Relaxed point defects in ThRu3B2 (P6/mmm)

Each is one defect in a periodic cell, named by the atoms that it adds and removes. Nearby atoms may have rearranged, and its site needn't be the most stable one. Unless it was free, the lattice is the bulk crystal's, which may come from another functional.

One interstitial H atom (B4HRu6Th2), relaxed in r2SCAN with the lattice free:
13
Lattice="2.8448 4.829 0 -2.7597 4.7799 0 0 0 6.1475" pbc="T T T"
B 0.006 3.181 0.018
Th 2.683 4.726 0.043
B 0.095 6.418 0.017
Ru 1.383 2.354 1.545
Ru -0.021 4.786 1.545
Ru 1.449 7.2 1.545
Th 2.683 4.726 3.046
B 0.006 3.181 3.072
B 0.095 6.418 3.073
Ru 1.401 2.414 4.619
Ru 0.04 4.771 4.619
H -1.51 5.492 4.619
Ru 1.453 7.203 4.619
